Relaxed surfaces of Zr6Ni7Sn6 (C222)

Miller indices refer to the conventional cell with roughly a = 6.1 Å, b = 18.4 Å, c = 6.1 Å. A slab's termination, or an adsorbate's site, needn't be the most stable one. Unless it was free, the lattice is the bulk crystal's, which may come from another functional.

A (010) slab (14 Ni, 12 Sn and 12 Zr atoms), relaxed in r2SCAN with the first 23 atoms held:
38
Lattice="6.1479 0 0 0 6.1482 0 0 0 33.3571" pbc="T T F"
Sn 1.54 1.536 12.048
Zr 4.579 1.574 12.029
Zr 1.569 4.575 12.029
Sn 4.608 4.612 12.048
Ni 0 0 13.592
Ni 3.074 0 13.592
Ni 0 3.074 13.592
Sn 4.608 1.536 15.136
Sn 1.54 4.612 15.136
Zr 1.569 1.574 15.156
Zr 4.579 4.575 15.156
Ni 0 0 16.654
Ni 3.074 3.074 16.703
Sn 1.527 1.537 18.194
Zr 4.609 1.537 18.194
Zr 1.539 4.611 18.194
Sn 4.621 4.611 18.194
Ni 3.074 0 19.684
Ni 0 3.074 19.734
Zr 1.569 1.501 21.232
Zr 4.579 4.648 21.232
Sn 4.608 1.538 21.252
Sn 1.54 4.61 21.252
Ni 3.074 0 7.753
Sn 4.673 1.594 8.896
Sn 1.475 4.554 8.896
Zr 1.541 1.514 9.06
Zr 4.606 4.634 9.06
Ni 3.074 3.074 10.494
Ni 0 0 10.552
Ni 0 0 22.774
Ni 0 3.074 22.843
Ni 3.074 3.074 22.775
Zr 4.595 1.52 24.308
Zr 1.553 4.628 24.308
Sn 1.586 1.489 24.416
Sn 4.562 4.659 24.416
Ni 0 3.074 25.59

A (010) slab (14 Ni, 12 Sn and 12 Zr atoms), relaxed in r2SCAN with the first 19 atoms held:
38
Lattice="6.1479 0 0 0 6.1482 0 0 0 31.9089" pbc="T T F"
Zr 1.569 1.501 12.078
Sn 4.608 1.538 12.098
Sn 1.54 4.61 12.098
Zr 4.579 4.648 12.078
Ni 0 0 13.642
Ni 0 3.074 13.642
Ni 3.074 3.074 13.642
Sn 1.54 1.538 15.186
Zr 4.579 1.501 15.206
Zr 1.569 4.648 15.206
Sn 4.608 4.61 15.186
Ni 0 3.074 16.703
Ni 3.074 0 16.753
Zr 1.539 1.537 18.244
Sn 4.621 1.537 18.244
Sn 1.527 4.611 18.244
Zr 4.609 4.611 18.244
Ni 3.074 3.074 19.734
Ni 0 0 19.784
Ni 0 0 7.728
Ni 3.074 3.074 7.728
Sn 1.535 1.539 8.964
Sn 4.613 4.609 8.964
Zr 4.616 1.542 9.102
Zr 1.532 4.607 9.102
Ni 3.074 0 10.545
Ni 0 3.074 10.594
Sn 1.533 1.529 21.294
Zr 4.583 1.569 21.276
Zr 1.565 4.579 21.276
Sn 4.615 4.619 21.294
Ni 3.074 0 22.817
Ni 0 3.074 22.817
Ni 0 0 23.016
Zr 1.583 1.583 24.348
Zr 4.565 4.565 24.348
Sn 4.601 1.547 24.456
Sn 1.547 4.602 24.456

A (130) slab (21 Ni, 18 Sn and 18 Zr atoms, net moment 3.1 μB), relaxed in r2SCAN with the first 19 atoms held:
57
Lattice="6.1479 0 0 0 13.0289 0 0 0 25.935" pbc="T T F"
Ni 3.074 13.007 11.843
Zr 1.569 2.134 11.878
Sn 4.608 2.174 11.866
Ni 0 4.352 11.874
Ni 3.074 4.352 11.874
Sn 4.608 6.53 11.882
Zr 1.569 6.57 11.869
Ni 3.074 8.726 11.904
Zr 1.539 10.866 11.874
Sn 4.621 10.866 11.874
Zr 4.579 0.009 13.998
Ni 0 2.176 14.045
Ni 0 6.514 14.041
Sn 1.527 8.69 14.045
Zr 4.609 8.69 14.045
Ni 0 10.866 14.05
Sn 1.54 13.025 14.039
Zr 4.579 4.343 14.092
Sn 1.54 4.355 14.051
Sn 4.664 2.175 7.385
Sn 4.567 6.573 7.412
Sn 4.556 10.861 7.431
Zr 1.582 2.189 7.628
Ni 3.081 4.357 7.621
Zr 1.529 6.52 7.58
Ni 6.088 8.727 7.588
Zr 1.53 10.904 7.573
Ni 3.079 0.028 7.671
Ni 2.998 8.712 7.685
Zr 4.586 4.36 9.612
Zr 4.6 0.022 9.667
Ni 0.043 2.196 9.714
Sn 1.535 4.374 9.705
Ni 0.006 6.553 9.67
Zr 4.536 8.698 9.749
Ni 0.004 10.854 9.664
Sn 1.516 13.026 9.714
Sn 1.503 8.712 9.756
Zr 1.544 2.22 16.231
Sn 4.564 2.175 16.184
Ni 3.094 4.369 16.249
Zr 1.508 6.522 16.245
Sn 4.583 6.521 16.197
Ni 3.101 8.663 16.215
Zr 1.547 10.803 16.233
Sn 4.561 10.843 16.172
Ni 3.12 13.028 16.226
Ni 6.081 13.011 16.333
Ni 6.096 2.157 18.194
Ni 6.139 6.516 18.229
Ni 6.095 10.865 18.192
Zr 4.628 4.322 18.281
Zr 4.628 8.706 18.28
Zr 4.559 13.024 18.397
Sn 1.535 4.336 18.49
Sn 1.544 8.694 18.492
Sn 1.466 13.026 18.517

A (101) slab (35 Ni, 30 Sn and 30 Zr atoms, net moment 3.8 μB), relaxed in r2SCAN:
95
Lattice="8.6946 0 0 0 18.4068 0 0 0 23.7914" pbc="T T F"
Sn 0.003 1.523 7.381
Sn 4.343 1.557 7.442
Sn 0.014 7.648 7.432
Sn 4.336 7.642 7.44
Sn 4.334 13.815 7.441
Sn 0.015 13.756 7.475
Zr 0.003 16.835 7.539
Zr 4.356 4.588 7.642
Zr 8.686 4.607 7.625
Ni 6.525 6.103 7.644
Ni 2.182 9.151 7.562
Zr 4.37 10.777 7.608
Zr 8.663 10.75 7.607
Ni 2.169 6.178 7.712
Ni 2.172 12.171 7.688
Ni 6.517 12.303 7.695
Zr 4.34 16.907 7.667
Ni 2.163 18.381 7.743
Ni 6.528 18.384 7.737
Zr 6.525 7.656 9.626
Ni 0 18.391 9.563
Zr 2.236 1.551 9.711
Zr 6.459 1.556 9.705
Ni 4.354 3.14 9.727
Ni 8.687 3.114 9.699
Sn 2.167 4.589 9.732
Sn 6.527 4.613 9.75
Ni 0.005 9.232 9.707
Ni 4.338 9.233 9.698
Sn 6.518 10.732 9.731
Zr 2.182 13.787 9.684
Zr 6.514 13.792 9.708
Ni 4.345 15.347 9.704
Ni 0.002 15.393 9.7
Sn 6.514 16.829 9.743
Zr 2.168 7.627 9.773
Sn 2.172 10.72 9.771
Sn 2.18 16.827 9.752
Sn 4.35 1.555 11.931
Sn 8.691 1.555 11.86
Zr 0.004 4.63 11.885
Zr 4.343 4.63 11.907
Ni 2.174 6.095 11.896
Ni 6.521 6.167 11.896
Sn 0 7.68 11.902
Sn 4.347 7.68 11.889
Ni 6.521 9.164 11.896
Zr 0.033 10.793 11.897
Zr 4.314 10.793 11.895
Ni 2.174 12.309 11.896
Ni 6.521 12.26 11.896
Sn 0.005 13.831 11.889
Sn 4.342 13.831 11.903
Zr 4.35 16.88 11.859
Zr 8.692 16.88 11.933
Ni 2.174 18.404 11.896
Ni 6.521 18.402 11.896
Sn 6.515 4.613 14.041
Zr 2.179 7.627 14.019
Sn 2.175 10.72 14.021
Sn 2.168 16.827 14.039
Sn 6.528 16.829 14.048
Zr 2.111 1.551 14.08
Zr 6.583 1.556 14.086
Ni 4.354 3.114 14.092
Ni 8.688 3.14 14.064
Sn 2.18 4.589 14.059
Ni 0.009 9.233 14.093
Ni 4.342 9.232 14.084
Sn 6.524 10.732 14.06
Zr 2.165 13.787 14.107
Zr 6.528 13.792 14.083
Ni 0.002 15.347 14.087
Ni 4.345 15.393 14.092
Zr 6.517 7.656 14.165
Ni 4.347 18.391 14.229
Ni 2.184 18.381 16.048
Zr 8.686 4.588 16.149
Ni 6.516 6.103 16.147
Ni 2.178 6.178 16.079
Ni 2.175 12.171 16.104
Ni 6.525 12.303 16.096
Zr 0.007 16.907 16.125
Ni 6.514 18.384 16.054
Zr 4.356 4.607 16.167
Ni 2.165 9.151 16.229
Zr 4.379 10.75 16.184
Zr 8.671 10.777 16.183
Sn 0.005 1.557 16.349
Sn 4.332 13.756 16.317
Zr 4.344 16.835 16.252
Sn 4.345 1.523 16.41
Sn 0.011 7.642 16.352
Sn 4.333 7.648 16.36
Sn 0.013 13.815 16.35

A (131) slab (21 Ni, 18 Sn and 18 Zr atoms, net moment 0.5 μB), relaxed in r2SCAN with the first 19 atoms held:
57
Lattice="8.6946 0 0 -2.1733 11.2794 0 0 0 24.8114" pbc="T T F"
Zr 2.177 8.775 11.047
Zr 2.222 1.278 11.118
Zr 6.473 1.274 11.124
Zr -0.001 5.012 11.103
Zr 4.349 5.01 11.105
Zr 6.518 8.719 11.126
Ni 0 2.498 11.987
Ni 4.347 2.539 12.016
Ni 6.521 6.228 11.966
Ni 2.174 6.268 11.994
Ni 0 10.023 11.991
Ni 4.348 10.023 11.991
Sn 0.003 0.002 12.884
Sn 4.344 0.004 12.882
Sn 2.167 3.759 12.872
Sn 6.528 3.751 12.883
Sn -0.001 7.508 12.869
Sn 4.349 7.505 12.874
Ni 2.174 8.766 13.764
Zr 0 0.008 7.547
Zr 4.346 0.001 7.683
Zr 2.173 3.758 7.678
Zr 6.521 3.762 7.672
Zr -0.001 7.517 7.672
Zr 4.349 7.514 7.673
Ni 2.181 1.262 8.398
Ni 6.513 1.263 8.398
Ni 0 5.03 8.389
Ni 4.347 5.007 8.406
Ni 2.176 8.751 8.351
Ni 6.519 8.767 8.396
Sn -0.003 2.541 9.331
Sn 4.35 2.515 9.337
Sn 2.174 6.258 9.334
Sn 6.521 6.259 9.328
Sn 0.014 10.012 9.323
Sn 4.334 10.014 9.32
Ni 0.001 0.016 9.982
Zr 6.524 6.255 14.561
Zr 0.016 2.507 14.683
Zr 4.331 2.519 14.674
Zr 2.168 6.203 14.727
Zr -0.06 9.995 14.711
Zr 4.406 10.003 14.707
Ni 2.175 3.72 15.547
Ni 6.518 3.76 15.538
Ni 2.177 11.23 15.486
Ni 8.691 0.004 15.569
Ni -0.033 7.469 15.571
Ni 4.376 7.473 15.564
Sn 2.19 1.22 16.228
Sn 6.504 1.246 16.211
Sn -0.011 4.981 16.337
Sn 4.356 4.989 16.331
Sn 2.175 8.734 16.37
Sn 6.517 8.729 16.373
Ni 6.521 6.22 16.952

A (021) slab (21 Ni, 18 Sn and 18 Zr atoms), relaxed in r2SCAN with the first 25 atoms held:
57
Lattice="6.1482 0 0 -3.0741 11.0679 0 0 0 29.8988" pbc="T T F"
Zr -1.537 10.625 11.75
Sn 1.537 10.631 11.76
Ni 3.074 1.692 12.174
Zr 1.501 3.809 12.647
Sn 4.61 3.81 12.612
Ni 3.074 5.946 13.03
Sn -1.538 8.081 13.448
Zr 1.501 8.082 13.413
Ni 3.074 10.199 13.885
Sn 1.537 1.26 14.3
Zr 4.611 1.267 14.31
Ni 0 3.358 14.758
Zr -1.501 5.481 15.15
Sn 1.538 5.514 15.163
Ni 0 7.653 15.586
Ni 3.074 7.653 15.586
Zr -1.501 9.825 16.022
Sn 1.538 9.792 16.009
Ni 3.074 0.88 16.414
Zr 1.537 2.972 16.862
Sn 4.611 2.978 16.872
Ni 3.074 5.107 17.287
Sn -1.538 7.225 17.724
Zr 1.501 7.224 17.759
Ni 3.074 9.36 18.142
Sn 4.742 0.456 7.44
Zr 1.679 0.3 7.722
Ni 3.054 2.495 8.13
Sn 4.549 4.688 8.229
Zr 1.494 4.663 8.328
Ni 3.009 6.744 8.919
Sn -1.573 8.833 9.126
Zr 1.486 9 9.187
Ni -3.038 11.02 9.668
Zr 4.628 2.075 10.045
Sn 1.494 2.092 10.092
Ni 2.97 4.276 10.362
Ni 0.066 4.248 10.47
Zr -1.53 6.403 10.895
Sn 1.489 6.416 10.901
Ni -0.002 8.544 11.295
Sn 1.486 0.429 18.546
Zr 4.573 0.438 18.567
Ni 0.012 2.553 19.006
Sn 1.534 4.663 19.4
Zr 4.612 4.688 19.465
Ni 0.057 6.785 19.872
Zr -1.54 8.881 20.216
Sn 1.476 9.043 20.288
Ni 2.967 0.06 20.584
Ni -2.944 11.021 21.036
Zr 1.524 2.15 21.092
Sn 4.563 2.083 21.188
Ni 3.101 4.329 21.424
Zr 1.636 6.461 21.831
Sn -1.454 6.393 22.128
Ni 3.173 8.587 22.136

A (110) slab (14 Ni, 12 Sn and 12 Zr atoms, net moment 0.6 μB), relaxed in r2SCAN with the first 13 atoms held:
38
Lattice="6.1479 0 0 0 9.7032 0 0 0 25.73" pbc="T T F"
Ni 0 0 11.401
Ni 3.074 0 11.401
Sn 1.527 4.852 11.401
Zr 4.609 4.852 11.401
Ni 0 2.904 12.371
Zr 1.569 7.722 12.399
Sn 4.608 7.752 12.369
Sn 1.54 0.978 13.347
Ni 3.074 5.778 13.331
Zr 4.579 0.985 13.389
Zr 1.539 3.878 14.317
Sn 4.621 3.878 14.317
Ni 0 8.729 14.317
Sn 1.661 2.848 7.474
Zr 4.753 3.006 7.696
Ni 3.024 7.608 7.699
Sn 4.678 5.821 8.392
Zr 1.539 5.751 8.553
Ni 6.103 1.061 8.67
Sn 1.47 8.753 9.344
Zr 4.535 8.697 9.435
Ni 3.129 3.915 9.494
Zr 1.552 1.992 10.408
Ni 6.145 6.795 10.444
Sn 4.561 1.946 10.479
Sn 1.504 6.782 15.241
Ni 3.096 1.978 15.322
Zr 4.593 6.793 15.294
Zr 1.501 0.008 16.219
Ni 0.017 4.826 16.218
Sn 4.539 9.672 16.314
Ni 3.002 7.682 17.11
Zr 4.654 2.958 17.203
Sn 1.585 2.909 17.35
Ni 6.123 8.033 17.738
Ni 0.075 0.88 17.993
Zr 1.477 5.849 18.063
Sn 4.621 5.896 18.252

A (111) slab (21 Ni, 18 Sn and 18 Zr atoms, net moment 2.3 μB), relaxed in r2SCAN with the first 19 atoms held:
57
Lattice="8.6946 0 0 2.1738 9.4566 0 0 0 27.0482" pbc="T T F"
Zr 6.524 7.446 11.731
Zr 2.17 7.424 11.825
Ni 4.347 8.957 12.137
Ni 8.695 8.957 12.137
Sn 4.344 1.003 12.491
Sn 8.698 1.003 12.494
Zr 4.346 3.979 13.194
Zr 8.696 3.979 13.197
Ni 2.174 5.429 13.538
Ni 6.521 5.478 13.549
Sn 4.346 6.955 13.895
Sn 8.696 6.954 13.901
Ni 6.521 8.457 14.253
Zr 2.125 0.522 14.615
Zr 6.569 0.523 14.609
Ni 4.347 1.98 14.957
Ni 8.694 2.029 14.968
Sn 2.18 3.478 15.317
Sn 6.514 3.481 15.304
Zr 2.173 8.431 7.622
Zr 6.521 8.528 7.777
Ni 2.153 0.401 8.098
Ni 6.542 0.404 8.097
Sn 8.694 2.018 8.071
Sn 4.347 2.028 8.166
Zr 4.356 4.937 8.964
Zr 8.687 4.942 8.963
Ni 6.526 6.426 9.273
Ni 2.169 6.459 9.308
Sn 4.344 7.87 9.701
Sn 8.698 7.874 9.698
Ni 8.697 0.05 9.888
Zr 2.235 1.513 10.374
Zr 6.46 1.512 10.377
Ni 4.35 3.044 10.729
Ni 8.693 2.994 10.71
Sn 2.165 4.479 11.06
Sn 6.53 4.483 11.068
Zr 2.177 6.419 15.975
Zr 6.518 6.415 16.117
Ni 4.341 7.949 16.379
Ni 8.699 7.948 16.377
Sn 2.17 9.432 16.662
Sn 6.523 9.45 16.705
Zr 4.354 3.016 17.441
Zr 8.688 3 17.436
Ni 6.527 4.427 17.819
Ni 2.169 4.478 17.771
Sn 8.706 5.901 18.246
Sn 4.338 5.91 18.256
Ni 2.176 7.393 18.45
Zr 4.396 8.87 18.796
Zr 8.644 8.855 18.797
Ni 8.701 0.85 18.999
Ni 4.341 1.01 19.034
Sn 2.144 2.316 19.34
Sn 6.551 2.277 19.359

A (041) slab (21 Ni, 18 Sn and 18 Zr atoms, net moment 2 μB), relaxed in r2SCAN with the first 22 atoms held:
57
Lattice="6.1482 0 0 -3.0741 15.3586 0 0 0 25.7163" pbc="T T F"
Ni 3.074 4.325 10.848
Zr 1.574 2.193 11.185
Sn 4.612 2.158 11.184
Ni 0 0 11.497
Ni 3.074 0 11.497
Zr -1.501 13.166 11.809
Sn 1.538 13.2 11.81
Ni 0 11.033 12.146
Zr -1.537 8.912 12.419
Sn 1.537 8.902 12.412
Ni 0 6.756 12.73
Sn 1.536 4.614 13.022
Zr 4.575 4.603 12.989
Ni 0 2.461 13.339
Sn 1.536 0.308 13.656
Zr 4.575 0.319 13.689
Ni 3.074 13.524 13.948
Sn -1.537 11.379 14.266
Zr 1.537 11.369 14.259
Ni 3.074 9.247 14.532
Zr 1.574 7.115 14.869
Sn 4.612 7.08 14.868
Sn 1.58 12.492 7.407
Zr -1.489 12.616 7.673
Ni 3.103 10.408 7.901
Sn 1.488 8.297 8.024
Ni -0.091 10.445 7.997
Zr -1.521 8.265 8.168
Sn 1.558 3.949 8.603
Ni 0.011 6.138 8.567
Zr 4.628 3.986 8.824
Ni -0.027 1.844 9.208
Zr 1.492 14.976 9.298
Sn -1.554 15.102 9.252
Ni 3.07 12.866 9.671
Zr 1.468 10.746 10.016
Sn -1.569 10.738 10.055
Ni 3.082 8.607 10.221
Zr 1.521 6.446 10.539
Sn 4.595 6.464 10.586
Ni 3.114 4.933 15.196
Ni 0.041 4.954 15.309
Sn 4.578 2.79 15.44
Zr 1.562 2.716 15.503
Ni 3.119 0.596 15.8
Zr -1.544 13.886 16.082
Sn 1.516 13.713 16.183
Ni -0.021 11.617 16.277
Zr -1.535 9.503 16.619
Ni -0.021 7.336 16.848
Sn 1.529 9.53 16.796
Zr 4.582 5.229 17.334
Ni -0.004 3.099 17.417
Sn 1.509 5.269 17.514
Zr 4.718 0.927 17.747
Sn 1.69 1.044 18.097
Ni 3.17 14.35 18.068

A (150) slab (28 Ni, 24 Sn and 24 Zr atoms, net moment 3 μB), relaxed in r2SCAN with the first 28 atoms held:
76
Lattice="6.1479 0 0 0 17.9152 0 0 0 27.1608" pbc="T T F"
Zr 1.539 6.32 11.229
Sn 4.621 6.32 11.229
Ni 0 15.278 11.229
Ni 3.074 8.405 11.718
Sn 1.54 17.391 11.764
Zr 4.579 17.368 11.8
Ni 0 1.573 12.277
Zr 1.569 10.487 12.275
Sn 4.608 10.529 12.273
Sn 1.527 3.683 12.808
Zr 4.609 3.683 12.808
Ni 0 12.64 12.808
Ni 3.074 12.64 12.808
Ni 0 5.793 13.34
Zr 1.569 14.794 13.341
Sn 4.608 14.751 13.344
Zr 4.579 7.912 13.817
Sn 1.54 7.89 13.853
Ni 3.074 16.876 13.898
Zr 1.539 1.045 14.388
Sn 4.621 1.045 14.388
Ni 0 10.003 14.388
Ni 3.074 3.13 14.877
Sn 1.54 12.116 14.922
Zr 4.579 12.094 14.958
Zr 1.569 5.212 15.434
Sn 4.608 5.255 15.431
Ni 0 14.213 15.435
Sn 1.491 0.549 7.496
Zr 4.563 0.496 7.593
Ni 3.176 9.646 7.753
Sn 4.778 11.669 7.905
Ni 6.081 2.551 8.26
Zr 1.633 11.542 8.25
Sn 1.529 4.732 8.519
Zr 4.618 4.673 8.682
Ni 3.075 13.646 8.683
Sn 4.598 15.743 9.02
Zr 1.564 15.809 9.091
Ni 6.139 6.764 9.248
Ni 6.016 17.894 9.501
Sn 1.518 8.844 9.561
Zr 4.621 9.015 9.681
Ni 3.124 17.911 9.674
Sn 4.568 2.107 10.241
Zr 1.547 2.155 10.201
Ni 0.056 11.069 10.223
Zr 4.581 13.169 10.627
Ni 3.107 4.23 10.715
Sn 1.535 13.213 10.718
Ni 3.085 7.336 15.979
Sn 1.501 16.314 15.971
Zr 4.587 16.328 15.997
Ni 6.142 7.3 16.099
Ni 0 0.519 16.538
Sn 4.565 9.428 16.457
Zr 1.547 9.519 16.503
Sn 1.5 2.617 16.927
Zr 4.538 2.626 16.97
Ni 3.123 11.584 17.028
Ni 6.144 4.704 17.528
Zr 1.536 13.621 17.525
Sn 4.598 13.767 17.644
Ni 3.055 15.831 17.954
Zr 4.574 6.742 18.158
Sn 1.553 6.859 18.204
Ni 6.14 8.925 18.396
Zr 1.53 17.861 18.564
Sn 4.543 17.902 18.692
Ni 2.963 2.111 18.948
Zr 4.724 11.046 18.941
Ni 0.03 2.052 19.031
Sn 1.691 10.902 19.264
Ni 0.107 12.95 19.449
Zr 1.57 4.219 19.507
Sn 4.655 4.064 19.752
